Relaxed structures from a DFT study of an adlayer of TiCp on N/Ti-terminated TiN(100)

They can include metastable forms and reference structures, such as a clean host or a free molecule. Learned potentials proposed many of the starting structures, and made any amorphous part.

A slab (C30H30N60Ti66, net moment 1 μB), relaxed in rev-vdW-DF2 with the first 60 atoms held:
186
Lattice="12.3329 0 0 -5.8037 10.882 0 0 0 25" pbc="T T F"
N 0.01 0 6
Ti 7.627 0.363 6
N 2.912 0.726 6
Ti 10.529 1.088 6
N 5.814 1.451 6
Ti 1.098 1.814 6
N 8.716 2.176 6
Ti 4 2.539 6
N -0.715 2.902 6
Ti 6.902 3.265 6
N 2.186 3.627 6
Ti 9.804 3.99 6
N 5.088 4.353 6
Ti 0.373 4.715 6
N 7.99 5.078 6
Ti 3.275 5.441 6
N -1.441 5.804 6
Ti 6.177 6.167 6
N 1.461 6.529 6
Ti -3.255 6.892 6
N 4.363 7.255 6
Ti -0.353 7.617 6
N 7.265 7.98 6
Ti 2.549 8.343 6
N -2.166 8.706 6
Ti 5.451 9.068 6
N 0.736 9.431 6
Ti -3.98 9.794 6
N 3.637 10.156 6
Ti -1.078 10.519 6
Ti 0.01 0 8.115
N 7.627 0.363 8.115
Ti 2.912 0.726 8.115
N 10.529 1.088 8.115
Ti 5.814 1.451 8.115
N 1.098 1.814 8.115
Ti 8.716 2.176 8.115
N 4 2.539 8.115
Ti -0.715 2.902 8.115
N 6.902 3.265 8.115
Ti 2.186 3.627 8.115
N 9.804 3.99 8.115
Ti 5.088 4.353 8.115
N 0.373 4.715 8.115
Ti 7.99 5.078 8.115
N 3.275 5.441 8.115
Ti -1.441 5.804 8.115
N 6.177 6.167 8.115
Ti 1.461 6.529 8.115
N -3.255 6.892 8.115
Ti 4.363 7.255 8.115
N -0.353 7.617 8.115
Ti 7.265 7.98 8.115
N 2.549 8.343 8.115
Ti -2.166 8.706 8.115
N 5.451 9.068 8.115
Ti 0.736 9.431 8.115
N -3.98 9.794 8.115
Ti 3.637 10.156 8.115
N -1.078 10.519 8.115
N 0.007 0.001 10.25
Ti 7.614 0.37 10.223
N 2.906 0.731 10.244
Ti 10.545 1.104 10.216
N 5.817 1.457 10.241
Ti 4.013 2.53 10.223
N 2.19 3.627 10.25
Ti 0.356 4.698 10.214
N 7.987 5.074 10.214
Ti 3.281 5.463 10.216
N -1.444 5.802 10.242
N 1.463 6.527 10.25
Ti -0.34 7.613 10.197
N 7.264 7.977 10.242
N -2.168 8.703 10.23
Ti 5.443 9.045 10.214
N 0.743 9.429 10.244
Ti -3.989 9.803 10.197
N 3.635 10.159 10.25
Ti -1.071 10.532 10.205
Ti 1.095 1.808 10.327
N 8.72 2.172 10.254
N -0.709 2.898 10.261
Ti 6.907 3.273 10.297
Ti 9.814 3.977 10.294
N 5.082 4.355 10.254
Ti 6.161 6.169 10.294
Ti -3.265 6.875 10.273
N 4.356 7.258 10.261
Ti 2.546 8.337 10.328
Ti 2.194 3.662 12.244
Ti -2.153 8.727 12.207
Ti 3.665 10.18 12.245
Ti 2.957 0.702 12.266
Ti 5.8 1.427 12.289
Ti 8.728 2.094 12.307
Ti 5.01 4.325 12.307
Ti 7.984 5.067 12.279
Ti -1.37 5.835 12.283
Ti 1.438 6.512 12.289
N -0.367 7.622 12.306
Ti 7.259 8.058 12.283
Ti 0.693 9.46 12.267
N -3.969 9.783 12.306
Ti 6.535 10.854 12.289
N 7.627 0.363 12.378
N 10.518 1.062 12.38
N 1.14 1.808 12.44
N 4 2.538 12.378
Ti -0.702 2.875 12.382
N 6.9 3.261 12.372
N 9.836 3.976 12.364
N 0.389 4.728 12.352
N 3.257 5.419 12.38
N 6.149 6.188 12.364
N -3.25 6.9 12.392
Ti 4.333 7.254 12.382
N 2.524 8.377 12.44
N 5.454 9.088 12.352
N -1.086 10.507 12.379
H -0.613 1.816 14.293
Ti 7.02 3.462 14.337
H 3.356 6.833 14.292
H 5.381 0.736 14.376
Ti 9.822 4.042 14.358
Ti 6.214 6.207 14.358
Ti -3.447 6.571 14.368
Ti 1.251 1.535 14.479
Ti 2.232 8.347 14.479
H 0.039 6.267 14.611
H -0.786 8.856 14.56
H 6.976 9.504 14.611
H -2.684 9.994 14.56
H 1.159 4.266 14.677
H 4.685 9.548 14.678
C -0.63 2.876 14.792
C 4.299 7.316 14.792
C 5.854 1.521 14.981
C 0.039 8.46 15.147
C -3.422 10.535 15.147
C 0.495 7.096 15.152
C -4.839 10.296 15.152
H 7.906 0.686 15.334
H 4.154 2.941 15.339
C 0.645 3.504 15.287
C 4.256 8.736 15.288
C 7.153 1.437 15.566
C 5.171 2.628 15.568
H 10.027 2.064 16.035
C 10.817 2.825 15.96
H 4.369 5.454 16.035
C 4.669 6.509 15.96
C 0.411 0.209 16.199
C 2.674 0.572 16.192
C 1.457 6.982 16.199
C 0.713 9.15 16.192
C 8.99 5.341 16.288
C 7.751 6.086 16.288
C -2.277 6.272 16.438
C 8.074 7.464 16.439
H 11.691 0.287 16.451
H 3.659 0.945 16.454
C 7.254 2.464 16.535
C 6.032 3.198 16.537
H 9.087 4.263 16.464
H 6.754 5.666 16.464
H -1.226 6.024 16.54
H 2.021 6.09 16.452
C -2.844 7.573 16.473
H 7.361 8.275 16.541
H 0.578 10.194 16.453
H -2.286 8.502 16.556
C 0.428 3.794 16.697
C 4.614 8.681 16.698
C 1.464 0.911 16.833
C 1.581 8.242 16.833
C -0.809 3.356 17.096
C 4.807 7.383 17.097
H 8.095 2.628 17.203
H 5.784 4.018 17.205
H 1.136 4.33 17.329
H 4.755 9.557 17.33
H 1.349 1.625 17.642
H 2.265 8.477 17.642
H -1.211 3.42 18.108
H 5.051 7.058 18.109

A slab (C30H30N60Ti66, net moment 0.7 μB), relaxed in rev-vdW-DF2 with the first 60 atoms held:
186
Lattice="12.3329 0 0 -5.8037 10.882 0 0 0 25" pbc="T T F"
N 0.01 0 6
Ti 7.627 0.363 6
N 2.912 0.726 6
Ti 10.529 1.088 6
N 5.814 1.451 6
Ti 1.098 1.814 6
N 8.716 2.176 6
Ti 4 2.539 6
N -0.715 2.902 6
Ti 6.902 3.265 6
N 2.186 3.627 6
Ti 9.804 3.99 6
N 5.088 4.353 6
Ti 0.373 4.715 6
N 7.99 5.078 6
Ti 3.275 5.441 6
N -1.441 5.804 6
Ti 6.177 6.167 6
N 1.461 6.529 6
Ti -3.255 6.892 6
N 4.363 7.255 6
Ti -0.353 7.617 6
N 7.265 7.98 6
Ti 2.549 8.343 6
N -2.166 8.706 6
Ti 5.451 9.068 6
N 0.736 9.431 6
Ti -3.98 9.794 6
N 3.637 10.156 6
Ti -1.078 10.519 6
Ti 0.01 0 8.115
N 7.627 0.363 8.115
Ti 2.912 0.726 8.115
N 10.529 1.088 8.115
Ti 5.814 1.451 8.115
N 1.098 1.814 8.115
Ti 8.716 2.176 8.115
N 4 2.539 8.115
Ti -0.715 2.902 8.115
N 6.902 3.265 8.115
Ti 2.186 3.627 8.115
N 9.804 3.99 8.115
Ti 5.088 4.353 8.115
N 0.373 4.715 8.115
Ti 7.99 5.078 8.115
N 3.275 5.441 8.115
Ti -1.441 5.804 8.115
N 6.177 6.167 8.115
Ti 1.461 6.529 8.115
N -3.255 6.892 8.115
Ti 4.363 7.255 8.115
N -0.353 7.617 8.115
Ti 7.265 7.98 8.115
N 2.549 8.343 8.115
Ti -2.166 8.706 8.115
N 5.451 9.068 8.115
Ti 0.736 9.431 8.115
N -3.98 9.794 8.115
Ti 3.637 10.156 8.115
N -1.078 10.519 8.115
Ti 7.619 0.379 10.22
N 2.913 0.72 10.243
N 5.817 1.449 10.236
Ti 1.092 1.8 10.219
Ti 4.012 2.521 10.219
N 2.191 3.622 10.242
Ti 0.37 4.71 10.193
N 7.984 5.069 10.239
N -1.445 5.802 10.23
N 1.465 6.531 10.227
Ti -3.261 6.878 10.202
N 4.367 7.252 10.227
Ti -0.357 7.627 10.204
N 7.262 7.972 10.242
Ti 2.561 8.344 10.216
N -2.168 8.711 10.241
Ti 5.457 9.067 10.202
Ti -3.975 9.799 10.232
N 0.008 0 10.261
Ti 10.535 1.094 10.321
N 8.72 2.176 10.27
N -0.723 2.896 10.255
Ti 6.898 3.257 10.316
Ti 9.795 3.985 10.294
N 5.09 4.345 10.257
Ti 3.287 5.442 10.288
Ti 6.169 6.148 10.281
N 0.735 9.439 10.258
N 3.64 10.167 10.252
Ti -1.074 10.534 10.327
Ti 2.168 3.598 12.247
Ti -1.39 5.839 12.25
Ti 1.419 6.547 12.235
N 7.635 0.346 12.342
Ti 2.857 0.742 12.325
Ti 8.722 2.116 12.345
N 3.98 2.531 12.343
Ti -0.643 2.933 12.323
Ti 5.047 4.292 12.341
N 0.388 4.73 12.286
Ti 7.981 5.116 12.328
N -3.231 6.899 12.278
Ti 4.371 7.316 12.27
Ti 7.266 7.993 12.263
Ti -2.176 8.673 12.257
N 5.453 9.057 12.3
Ti 0.779 9.411 12.273
Ti 3.623 10.128 12.281
Ti -5.78 10.86 12.294
Ti 5.786 1.422 12.372
N 1.112 1.824 12.398
N 6.909 3.251 12.443
N 9.821 4.019 12.361
N 3.257 5.445 12.376
N 6.162 6.173 12.407
N -0.342 7.61 12.361
N 2.55 8.354 12.409
N -4.003 9.768 12.367
N -1.088 10.497 12.392
N 10.543 1.072 12.471
H 3.036 0.529 14.231
Ti 3.277 5.706 14.316
H -4.032 7.958 14.257
H 6.655 9.681 14.316
Ti 9.91 3.993 14.381
H 3.997 9.077 14.429
Ti -1.154 10.604 14.406
Ti 6.984 3.328 14.493
H -3.007 5.755 14.478
Ti 5.919 5.963 14.499
H -0.167 6.061 14.524
H -2.112 7.697 14.508
Ti 10.577 1.304 14.562
C 5.862 1.423 14.595
H 0.662 3.494 14.56
C 8.172 5.693 14.626
C 7.773 7.15 14.766
H 7.859 0.475 14.855
C 5.911 10.172 14.942
C -0.286 3.852 14.971
C -0.692 5.244 15.017
H 0.484 8.107 15.003
C 4.502 9.869 14.989
C -1.72 8.507 15.123
C 7.109 1.14 15.265
H 4.139 2.702 15.296
C -0.331 8.691 15.422
C 5.125 2.294 15.501
C 7.553 5.062 15.827
C -1.036 3.16 16.004
C -2.467 9.396 15.951
H -3.545 9.517 15.955
C 12.029 0.083 16.075
C 7.233 7.334 16.071
H 2.264 8.122 16.075
H 7.943 4.09 16.21
C -1.555 5.397 16.161
C 4.089 6.845 16.216
C 2.691 7.129 16.18
C 3.985 10.484 16.163
H 0.685 0.479 16.309
H 4.848 7.61 16.327
C 2.904 4.86 16.441
C 4.229 5.423 16.382
C 1.982 5.932 16.377
C -0.244 9.677 16.441
C 7.144 1.823 16.501
H -0.654 2.262 16.473
H 0.906 5.841 16.455
H -2.015 6.333 16.474
H 6.903 8.289 16.477
H 2.959 10.425 16.513
H 2.657 3.817 16.627
H 5.125 4.877 16.643
C 5.914 2.517 16.651
C -1.785 4.153 16.74
C 7.121 6.104 16.715
C 10.838 0.255 16.833
C -1.553 10.118 16.754
H 0.667 10.053 16.895
H 7.962 1.816 17.222
H 3.999 0.028 17.456
H 5.645 3.126 17.514
H 9.907 3.954 17.597
H 6.676 5.95 17.697
H 10.736 0.83 17.752

A slab (C30H30N60Ti66), relaxed in rev-vdW-DF2 with the first 60 atoms held:
186
Lattice="12.3329 0 0 -5.8037 10.882 0 0 0 25" pbc="T T F"
N 0.01 0 6
Ti 7.627 0.363 6
N 2.912 0.726 6
Ti 10.529 1.088 6
N 5.814 1.451 6
Ti 1.098 1.814 6
N 8.716 2.176 6
Ti 4 2.539 6
N -0.715 2.902 6
Ti 6.902 3.265 6
N 2.186 3.627 6
Ti 9.804 3.99 6
N 5.088 4.353 6
Ti 0.373 4.715 6
N 7.99 5.078 6
Ti 3.275 5.441 6
N -1.441 5.804 6
Ti 6.177 6.167 6
N 1.461 6.529 6
Ti -3.255 6.892 6
N 4.363 7.255 6
Ti -0.353 7.617 6
N 7.265 7.98 6
Ti 2.549 8.343 6
N -2.166 8.706 6
Ti 5.451 9.068 6
N 0.736 9.431 6
Ti -3.98 9.794 6
N 3.637 10.156 6
Ti -1.078 10.519 6
Ti 0.01 0 8.115
N 7.627 0.363 8.115
Ti 2.912 0.726 8.115
N 10.529 1.088 8.115
Ti 5.814 1.451 8.115
N 1.098 1.814 8.115
Ti 8.716 2.176 8.115
N 4 2.539 8.115
Ti -0.715 2.902 8.115
N 6.902 3.265 8.115
Ti 2.186 3.627 8.115
N 9.804 3.99 8.115
Ti 5.088 4.353 8.115
N 0.373 4.715 8.115
Ti 7.99 5.078 8.115
N 3.275 5.441 8.115
Ti -1.441 5.804 8.115
N 6.177 6.167 8.115
Ti 1.461 6.529 8.115
N -3.255 6.892 8.115
Ti 4.363 7.255 8.115
N -0.353 7.617 8.115
Ti 7.265 7.98 8.115
N 2.549 8.343 8.115
Ti -2.166 8.706 8.115
N 5.451 9.068 8.115
Ti 0.736 9.431 8.115
N -3.98 9.794 8.115
Ti 3.637 10.156 8.115
N -1.078 10.519 8.115
N 0.018 0.007 10.224
Ti 10.535 1.085 10.217
N 8.71 2.171 10.25
Ti 4.011 2.524 10.231
N -0.71 2.897 10.248
Ti 9.808 3.995 10.22
N 5.091 4.351 10.241
N 7.989 5.071 10.225
Ti 3.27 5.434 10.195
N -1.442 5.801 10.238
N 1.454 6.523 10.24
N 4.36 7.259 10.227
Ti -0.358 7.605 10.206
N 7.277 7.973 10.249
Ti 2.532 8.365 10.215
Ti 5.467 9.069 10.206
N 0.725 9.435 10.245
Ti -3.982 9.801 10.216
N 3.631 10.164 10.234
Ti -1.061 10.535 10.234
Ti 7.609 0.359 10.313
N 2.919 0.722 10.269
N 5.822 1.458 10.28
Ti 1.107 1.811 10.318
Ti 6.897 3.264 10.285
N 2.181 3.615 10.254
Ti 0.368 4.701 10.306
Ti 6.182 6.164 10.268
Ti -3.257 6.869 10.294
N -2.168 8.703 10.266
Ti 1.497 6.549 12.25
Ti 4.311 7.296 12.227
Ti 3.684 10.148 12.243
Ti 2.962 0.698 12.295
Ti 8.754 2.18 12.279
Ti -0.783 2.867 12.299
Ti 2.24 3.631 12.335
N 9.832 3.959 12.345
Ti 5.033 4.361 12.287
Ti 8.023 5.046 12.283
N 3.276 5.455 12.295
Ti -1.445 5.785 12.318
N 6.147 6.197 12.318
N -0.353 7.625 12.335
Ti 7.286 8.023 12.287
Ti -2.175 8.721 12.269
N 5.437 9.075 12.331
Ti 0.68 9.381 12.281
Ti 6.522 10.843 12.274
N 7.633 0.335 12.428
N 10.531 1.075 12.361
Ti 5.799 1.482 12.392
N 1.106 1.785 12.425
N 4.013 2.549 12.381
N 6.927 3.288 12.436
N 0.388 4.702 12.385
N 2.544 8.327 12.371
N -3.976 9.784 12.367
N -1.108 10.506 12.406
N -3.252 6.882 12.46
H -0.303 6.248 14.072
H 6.064 9.941 14.15
H 8.775 1.555 14.35
Ti 6.129 6.291 14.267
Ti 1.005 1.834 14.439
H 3.574 3.957 14.417
Ti 0.478 4.51 14.443
Ti 1.884 10.654 14.435
H 5.955 0.613 14.46
Ti 6.885 3.763 14.514
Ti 8.836 6.378 14.517
C -1.306 6.127 14.632
H 2.753 6.498 14.647
C 6.425 1.626 14.787
H 0.915 7.874 14.774
C 6.502 10.731 14.777
C 2.644 4.279 14.899
H 3.591 8.333 14.912
C 7.901 1.832 14.999
H -1.792 3.946 15.093
C 2.281 5.653 15.133
H -1.235 8.324 15.144
H 10.509 1.11 15.227
H -3.788 9.891 15.197
C 1.407 8.652 15.347
C -1.747 4.99 15.441
C -1.584 7.332 15.412
C 11.523 0.828 15.481
C 2.816 8.86 15.459
C -4.579 10.585 15.473
C 5.821 2.264 15.946
C 1.918 3.477 15.863
H 5.608 8.844 16.007
H 4.748 2.293 16.131
H 2.264 2.467 16.143
C 7.162 7.248 16.116
C 5.841 7.791 16.113
C 8.094 2.605 16.193
H 8.057 7.86 16.248
C 0.769 9.586 16.214
C 1.438 5.691 16.289
C 4.927 6.749 16.316
C 5.631 5.521 16.43
C 7.045 5.821 16.363
H 3.857 6.851 16.432
H -0.302 9.709 16.366
C 3.034 9.909 16.388
C 1.179 0.547 16.598
C -0.063 1.245 16.602
H 9.058 2.882 16.614
C 1.215 4.383 16.736
C -2.182 5.513 16.691
H 0.977 6.583 16.707
C -2.083 6.912 16.669
H 3.996 10.313 16.689
C 6.831 2.781 16.786
H 5.169 4.598 16.754
H 7.825 5.201 16.782
C 1.773 10.346 16.856
H 1.979 0.676 17.327
H -0.367 1.996 17.328
H 7.402 0.294 17.536
H -2.583 4.931 17.52
H -2.386 7.57 17.485
H 0.558 4.102 17.556
H 6.655 3.327 17.711

A slab (C35H35N60Ti67, net moment 1.5 μB), relaxed in rev-vdW-DF2 with the first 60 atoms held:
197
Lattice="12.3329 0 0 -5.8037 10.882 0 0 0 25" pbc="T T F"
N 0.01 0 6
Ti 7.627 0.363 6
N 2.912 0.726 6
Ti 10.529 1.088 6
N 5.814 1.451 6
Ti 1.098 1.814 6
N 8.716 2.176 6
Ti 4 2.539 6
N -0.715 2.902 6
Ti 6.902 3.265 6
N 2.186 3.627 6
Ti 9.804 3.99 6
N 5.088 4.353 6
Ti 0.373 4.715 6
N 7.99 5.078 6
Ti 3.275 5.441 6
N -1.441 5.804 6
Ti 6.177 6.167 6
N 1.461 6.529 6
Ti -3.255 6.892 6
N 4.363 7.255 6
Ti -0.353 7.617 6
N 7.265 7.98 6
Ti 2.549 8.343 6
N -2.166 8.706 6
Ti 5.451 9.068 6
N 0.736 9.431 6
Ti -3.98 9.794 6
N 3.637 10.156 6
Ti -1.078 10.519 6
Ti 0.01 0 8.115
N 7.627 0.363 8.115
Ti 2.912 0.726 8.115
N 10.529 1.088 8.115
Ti 5.814 1.451 8.115
N 1.098 1.814 8.115
Ti 8.716 2.176 8.115
N 4 2.539 8.115
Ti -0.715 2.902 8.115
N 6.902 3.265 8.115
Ti 2.186 3.627 8.115
N 9.804 3.99 8.115
Ti 5.088 4.353 8.115
N 0.373 4.715 8.115
Ti 7.99 5.078 8.115
N 3.275 5.441 8.115
Ti -1.441 5.804 8.115
N 6.177 6.167 8.115
Ti 1.461 6.529 8.115
N -3.255 6.892 8.115
Ti 4.363 7.255 8.115
N -0.353 7.617 8.115
Ti 7.265 7.98 8.115
N 2.549 8.343 8.115
Ti -2.166 8.706 8.115
N 5.451 9.068 8.115
Ti 0.736 9.431 8.115
N -3.98 9.794 8.115
Ti 3.637 10.156 8.115
N -1.078 10.519 8.115
Ti 7.628 0.366 10.22
Ti 10.522 1.077 10.22
N 5.82 1.457 10.218
Ti 3.996 2.531 10.205
N -0.718 2.895 10.247
N 5.087 4.354 10.231
Ti 0.374 4.711 10.201
N 7.983 5.075 10.23
N -1.437 5.804 10.241
N 1.462 6.532 10.241
Ti -3.254 6.887 10.191
N 4.354 7.256 10.247
N 7.262 7.981 10.248
Ti 2.555 8.349 10.216
Ti 5.444 9.053 10.232
Ti -3.982 9.789 10.216
N 3.637 10.153 10.242
Ti -1.066 10.539 10.228
N 2.905 0.719 10.265
Ti 1.102 1.818 10.305
N 8.716 2.181 10.264
Ti 6.898 3.263 10.296
N 2.187 3.624 10.257
Ti 9.796 3.994 10.299
Ti 3.278 5.438 10.29
Ti 6.169 6.177 10.27
Ti -0.349 7.614 10.32
N -2.157 8.712 10.255
N 0.734 9.429 10.267
N -5.793 10.88 10.256
N -3.232 6.904 12.247
Ti 2.919 0.709 12.277
N 10.528 1.071 12.307
Ti 5.794 1.435 12.262
Ti 8.718 2.125 12.305
N 4.002 2.515 12.327
Ti -0.699 2.918 12.26
Ti 2.188 3.574 12.297
Ti 5.023 4.302 12.273
N 0.382 4.7 12.298
Ti 8.027 5.137 12.299
Ti -1.428 5.834 12.286
N 6.16 6.188 12.293
Ti 1.456 6.513 12.259
Ti 7.296 8.017 12.309
N 2.519 8.351 12.322
Ti -2.167 8.725 12.262
Ti 0.76 9.451 12.281
Ti 3.641 10.13 12.307
Ti 6.534 10.852 12.261
N 7.625 0.356 12.393
N 6.886 3.295 12.435
N 9.817 4.006 12.388
N 3.254 5.426 12.423
Ti 4.31 7.334 12.353
N 5.47 9.102 12.357
N -3.964 9.78 12.396
N -1.09 10.524 12.375
N -0.345 7.625 12.507
N 1.083 1.801 12.624
H 5.235 0.844 14.11
H 9.437 0.108 14.175
H 0.65 5.668 14.15
H -3.76 7.844 14.235
H 11.048 1.406 14.306
H 0.184 3.74 14.348
Ti 6.041 6.139 14.275
Ti 9.742 4.041 14.403
Ti 6.897 3.576 14.481
Ti 3.453 5.439 14.466
Ti -0.3 7.442 14.617
C 5.705 1.626 14.726
C 7.831 7.165 14.652
Ti 1.108 1.787 14.839
H 1.931 8.094 14.803
C 8.212 5.702 14.869
H -2.578 9.388 14.885
C 3.896 10.218 14.919
H -2.943 5.764 14.995
C 1.306 5.934 15.029
H 6.135 10.303 14.968
C 10.984 2.196 15.053
H 3.949 2.937 15.058
C -0.572 3.408 15.089
H 7.708 0.778 15.17
C 2.171 7.102 15.24
Ti 4.423 7.99 15.257
C 4.947 2.64 15.378
C 6.918 1.45 15.453
C -1.83 8.883 15.495
C 5.204 10.076 15.486
H -0.134 10.354 15.471
C 6.959 7.606 15.732
C -0.542 9.415 15.815
H 1.901 9.855 15.849
H 3.702 0.505 15.89
C 1.72 4.912 15.957
C 7.319 5.336 15.996
H 6.906 8.63 16.049
C 2.975 9.874 15.958
C 10.003 2.28 16.078
H 1.268 3.951 16.07
H -4.324 9.927 16.099
C -1.096 4.216 16.156
C 2.75 0.851 16.269
H 9.318 1.484 16.341
C -2.009 7.693 16.266
C 1.564 0.083 16.394
C 2.974 6.755 16.41
H -2.914 7.109 16.352
C 5.647 3.01 16.541
H -0.704 5.17 16.47
C 6.642 6.487 16.536
C 6.864 2.282 16.589
H 7.502 4.459 16.61
C 10.177 3.504 16.758
C 2.707 5.421 16.79
C 0.046 8.559 16.779
C 5.061 9.649 16.841
C 2.504 2.117 16.854
C 0.593 0.893 17.041
H 3.222 2.911 16.97
C -0.843 7.5 17.042
H 3.519 7.425 17.09
C 3.684 9.576 17.13
H 5.347 3.782 17.247
H 1.024 8.668 17.234
H 11.902 0.65 17.277
C 1.179 2.138 17.327
H 7.629 2.378 17.355
H 6.087 6.497 17.474
H 9.583 3.862 17.598
H 3.196 4.904 17.613
H 5.854 9.434 17.552
H 0.676 2.966 17.821
H -0.665 6.695 17.751
H 3.251 9.265 18.08

A slab (C35H35N60Ti67, net moment 1.7 μB), relaxed in rev-vdW-DF2 with the first 60 atoms held:
197
Lattice="12.3329 0 0 -5.8037 10.882 0 0 0 25" pbc="T T F"
N 0.01 0 6
Ti 7.627 0.363 6
N 2.912 0.726 6
Ti 10.529 1.088 6
N 5.814 1.451 6
Ti 1.098 1.814 6
N 8.716 2.176 6
Ti 4 2.539 6
N -0.715 2.902 6
Ti 6.902 3.265 6
N 2.186 3.627 6
Ti 9.804 3.99 6
N 5.088 4.353 6
Ti 0.373 4.715 6
N 7.99 5.078 6
Ti 3.275 5.441 6
N -1.441 5.804 6
Ti 6.177 6.167 6
N 1.461 6.529 6
Ti -3.255 6.892 6
N 4.363 7.255 6
Ti -0.353 7.617 6
N 7.265 7.98 6
Ti 2.549 8.343 6
N -2.166 8.706 6
Ti 5.451 9.068 6
N 0.736 9.431 6
Ti -3.98 9.794 6
N 3.637 10.156 6
Ti -1.078 10.519 6
Ti 0.01 0 8.115
N 7.627 0.363 8.115
Ti 2.912 0.726 8.115
N 10.529 1.088 8.115
Ti 5.814 1.451 8.115
N 1.098 1.814 8.115
Ti 8.716 2.176 8.115
N 4 2.539 8.115
Ti -0.715 2.902 8.115
N 6.902 3.265 8.115
Ti 2.186 3.627 8.115
N 9.804 3.99 8.115
Ti 5.088 4.353 8.115
N 0.373 4.715 8.115
Ti 7.99 5.078 8.115
N 3.275 5.441 8.115
Ti -1.441 5.804 8.115
N 6.177 6.167 8.115
Ti 1.461 6.529 8.115
N -3.255 6.892 8.115
Ti 4.363 7.255 8.115
N -0.353 7.617 8.115
Ti 7.265 7.98 8.115
N 2.549 8.343 8.115
Ti -2.166 8.706 8.115
N 5.451 9.068 8.115
Ti 0.736 9.431 8.115
N -3.98 9.794 8.115
Ti 3.637 10.156 8.115
N -1.078 10.519 8.115
Ti 7.617 0.372 10.209
Ti 10.527 1.088 10.213
N 5.816 1.458 10.21
Ti 3.999 2.533 10.203
N -0.721 2.901 10.243
N 5.087 4.354 10.231
Ti 0.376 4.721 10.202
N 7.982 5.077 10.237
Ti -3.254 6.888 10.2
N 4.355 7.256 10.237
N 7.266 7.977 10.25
Ti 2.54 8.333 10.223
Ti 5.462 9.056 10.218
Ti -3.985 9.785 10.223
N 3.636 10.155 10.223
Ti -1.062 10.53 10.225
N 0.011 0 10.255
N 2.905 0.718 10.263
Ti 1.095 1.813 10.313
N 8.716 2.182 10.256
Ti 6.9 3.263 10.293
N 2.184 3.621 10.251
Ti 9.792 4 10.302
Ti 3.27 5.442 10.287
N -1.438 5.807 10.254
Ti 6.172 6.174 10.277
N 1.459 6.53 10.252
Ti -0.337 7.611 10.345
N -2.154 8.709 10.259
N 0.736 9.427 10.261
Ti 3.642 10.156 12.221
Ti 2.922 0.71 12.268
N 10.521 1.064 12.323
Ti 5.793 1.433 12.255
Ti 8.722 2.113 12.306
N 3.997 2.518 12.335
Ti -0.706 2.912 12.256
Ti 2.175 3.571 12.276
Ti 5.033 4.296 12.274
N 0.372 4.695 12.304
Ti 8.012 5.133 12.314
Ti -1.429 5.829 12.297
N 6.149 6.187 12.326
Ti 1.433 6.488 12.337
N -3.232 6.904 12.268
Ti 4.332 7.372 12.303
Ti 7.29 8.004 12.31
Ti -2.171 8.732 12.27
Ti 0.778 9.463 12.291
Ti 6.528 10.845 12.266
N 7.635 0.356 12.377
N 6.886 3.285 12.427
N 9.809 4.001 12.387
N 3.261 5.443 12.355
N 2.547 8.366 12.359
N 5.451 9.096 12.374
N -3.966 9.776 12.399
N -1.092 10.528 12.36
N -0.346 7.632 12.526
N 1.081 1.796 12.606
H 5.342 0.717 14.065
H -3.813 7.748 14.243
H 0.142 3.711 14.296
Ti 3.369 5.559 14.338
Ti 5.955 6.098 14.341
H 11.008 1.314 14.375
Ti 9.692 3.936 14.392
H 3.447 10.499 14.399
Ti 6.915 3.487 14.476
H 0.242 5.874 14.574
Ti -0.178 7.67 14.6
C 5.772 1.522 14.683
C 7.788 7.072 14.681
Ti 1.02 1.748 14.787
C 8.162 5.59 14.847
H -2.675 9.311 14.83
C 1.387 6.065 14.864
H 4.004 2.827 14.961
H 9.324 5.632 15.014
H 1.839 8.286 14.96
H 6.044 9.977 14.977
C 10.965 2.142 15.087
C -0.591 3.367 15.059
H 7.75 0.659 15.196
C 4.975 2.511 15.326
C 3.85 10.069 15.317
C 6.962 1.347 15.45
C 2.079 7.28 15.402
C -1.904 8.855 15.452
H 3.621 0.526 15.749
H 1.536 3.982 15.746
C 5.202 9.848 15.653
H -0.385 10.513 15.663
C 1.807 5.021 15.824
C 7.003 7.495 15.82
Ti 4.265 7.759 15.757
C -0.721 9.519 15.911
C 7.271 5.206 15.974
C 10.02 2.261 16.14
C -1.099 4.21 16.102
H -4.368 9.928 16.101
C 2.688 0.871 16.166
H -2.821 6.925 16.163
C -1.989 7.608 16.153
H 7.005 8.51 16.161
C 1.52 0.091 16.366
H 9.347 1.472 16.45
H -0.701 5.177 16.368
C 5.63 2.879 16.514
H 1.985 9.932 16.51
C 3.062 9.851 16.469
C 6.854 2.161 16.594
H 7.474 4.32 16.571
C 6.641 6.361 16.576
C 2.449 2.155 16.718
H 3.154 2.968 16.783
C 10.198 3.514 16.762
C 2.569 7.006 16.815
C 2.521 5.568 16.88
C -0.117 8.692 16.878
C 0.564 0.909 17.024
C -0.872 7.514 17.009
C 5.233 9.481 17.035
C 1.143 2.175 17.24
H 5.298 3.645 17.212
H 11.889 0.647 17.309
H 7.591 2.259 17.388
H 0.779 8.912 17.443
H 6.13 6.355 17.541
C 3.916 9.487 17.528
H 9.62 3.901 17.6
H 6.109 9.257 17.639
H 0.648 3.023 17.707
H 2.874 4.997 17.741
H -0.641 6.69 17.682
H 2.295 7.558 17.721
H 3.614 9.226 18.54
